Relaxed surfaces of CuSnPSe (R3m)

Miller indices refer to the conventional cell with roughly a = 4.0 Å, c = 19.7 Å. A slab's termination, or an adsorbate's site, needn't be the most stable one. Unless it was free, the lattice is the bulk crystal's, which may come from another functional.

A (0001) slab (2 Cu, 2 P, 2 Se and 2 Sn atoms), relaxed in RPBE with the first 5 atoms held:
8
Lattice="4.1157 0 0 -2.0579 3.5643 0 0 0 25.3877" pbc="T T F"
P 0 0 5.9
Sn 2.058 1.188 6.981
Se 2.058 1.188 9.604
Cu 0 2.376 10.307
P 0 2.376 12.581
Sn 0 0 13.682
Se 0 0 16.356
Cu 2.058 1.188 16.385

A (0001) slab with CO added as an adsorbate (1 C, 6 Cu, 1 O, 6 P, 6 Se and 6 Sn atoms), relaxed in RPBE with the first 15 atoms held:
26
Lattice="0 7.1287 0 -6.1736 3.5643 0 0 0 25.3877" pbc="T T F"
P 0 0 5.9
P -2.058 3.564 5.9
P -4.116 7.129 5.9
Sn -2.058 1.188 6.981
Sn -4.116 4.752 6.981
Sn 0 4.752 6.981
Se -2.058 1.188 9.604
Se -4.116 4.752 9.604
Se 0 4.752 9.604
Cu -4.116 2.376 10.307
Cu 0 2.376 10.307
Cu -2.058 5.941 10.307
P -4.116 2.376 12.581
P 0 2.376 12.581
P -2.058 5.941 12.581
Sn -6.171 3.566 13.68
Sn -2.061 3.566 13.68
Sn -4.116 7.126 13.68
Se -6.154 3.574 16.329
Se -2.077 3.574 16.329
Se -4.116 7.104 16.328
Cu 0 4.751 16.391
Cu -2.058 8.315 16.391
Cu -4.116 4.751 17.155
C -4.116 4.748 19.007
O -4.116 4.742 20.158

A (0001) slab with CO added as an adsorbate (1 C, 6 Cu, 1 O, 6 P, 6 Se and 6 Sn atoms), relaxed in RPBE with the first 18 atoms held:
26
Lattice="0 7.1287 0 -6.1736 3.5643 0 0 0 25.3877" pbc="T T F"
Se 0 0 6.523
Cu -2.058 1.188 6.491
Se -2.058 3.564 6.523
Cu -4.116 4.752 6.491
Cu 0 4.752 6.491
Se -4.116 7.129 6.523
Sn 0 0 9.199
Sn -2.058 3.564 9.199
Sn -4.116 7.129 9.199
P -4.116 2.376 10.307
P 0 2.376 10.307
P -2.058 5.941 10.307
Cu -4.116 2.376 12.581
Cu 0 2.376 12.581
Cu -2.058 5.941 12.581
Se -2.058 1.188 13.284
Se -4.116 4.752 13.284
Se 0 4.752 13.284
Sn -4.115 4.752 15.907
Sn 0 4.751 15.907
Sn -2.058 8.316 15.907
P -2.058 3.564 16.987
P -4.115 7.128 16.987
P 0 7.128 16.985
O 0 1.087 21.475
C 0 7.078 21.555

A (0001) slab (6 Cu, 6 P, 6 Se and 6 Sn atoms), relaxed in RPBE with the first 15 atoms held:
24
Lattice="0 7.1287 0 -6.1736 3.5643 0 0 0 25.3877" pbc="T T F"
P 0 0 5.9
P -2.058 3.564 5.9
P -4.116 7.129 5.9
Sn -2.058 1.188 6.981
Sn -4.116 4.752 6.981
Sn 0 4.752 6.981
Se -2.058 1.188 9.604
Se -4.116 4.752 9.604
Se 0 4.752 9.604
Cu -4.116 2.376 10.307
Cu 0 2.376 10.307
Cu -2.058 5.941 10.307
P -4.116 2.376 12.581
P 0 2.376 12.581
P -2.058 5.941 12.581
Sn 0 0 13.679
Sn -2.058 3.564 13.679
Sn -4.116 7.129 13.679
Se 0 0 16.356
Cu -2.058 1.188 16.39
Se -2.058 3.564 16.356
Cu -4.116 4.752 16.389
Cu 0 4.752 16.39
Se -4.116 7.129 16.356

A (0001) slab with CO2H added as an adsorbate (1 C, 6 Cu, 1 H, 2 O, 6 P, 6 Se and 6 Sn atoms), relaxed in RPBE with the first 18 atoms held:
28
Lattice="0 7.1287 0 -6.1736 3.5643 0 0 0 25.3877" pbc="T T F"
Se 0 0 6.523
Cu -2.058 1.188 6.491
Se -2.058 3.564 6.523
Cu -4.116 4.752 6.491
Cu 0 4.752 6.491
Se -4.116 7.129 6.523
Sn 0 0 9.199
Sn -2.058 3.564 9.199
Sn -4.116 7.129 9.199
P -4.116 2.376 10.307
P 0 2.376 10.307
P -2.058 5.941 10.307
Cu -4.116 2.376 12.581
Cu 0 2.376 12.581
Cu -2.058 5.941 12.581
Se -2.058 1.188 13.284
Se -4.116 4.752 13.284
Se 0 4.752 13.284
Sn -2.23 1.3 15.874
Sn -0.009 4.569 15.895
Sn -3.959 4.867 15.873
P -0.006 7.123 16.629
P -2.091 3.57 17.1
P -4.1 7.143 17.102
C -0.015 7.04 18.521
O -6.12 4.724 19.068
O -0.073 6.012 19.167
H -6.131 4.606 20.042

A (0001) slab with CO2H added as an adsorbate (1 C, 6 Cu, 1 H, 2 O, 6 P, 6 Se and 6 Sn atoms), relaxed in RPBE with the first 15 atoms held:
28
Lattice="0 7.1287 0 -6.1736 3.5643 0 0 0 25.3877" pbc="T T F"
P 0 0 5.9
P -2.058 3.564 5.9
P -4.116 7.129 5.9
Sn -2.058 1.188 6.981
Sn -4.116 4.752 6.981
Sn 0 4.752 6.981
Se -2.058 1.188 9.604
Se -4.116 4.752 9.604
Se 0 4.752 9.604
Cu -4.116 2.376 10.307
Cu 0 2.376 10.307
Cu -2.058 5.941 10.307
P -4.116 2.376 12.581
P 0 2.376 12.581
P -2.058 5.941 12.581
Sn -2.054 3.567 13.677
Sn -4.12 7.126 13.695
Sn -0.004 7.126 13.697
Se -2.049 3.571 16.314
Se -4.171 7.129 16.344
Se -0.028 7.08 16.347
Cu -4.141 4.738 16.406
Cu -2.082 8.304 16.406
Cu -0.028 4.735 17.162
C -5.954 8.418 19.117
O -4.832 9.115 19.513
O -0.544 4.355 19.926
H -4.818 9.101 20.497
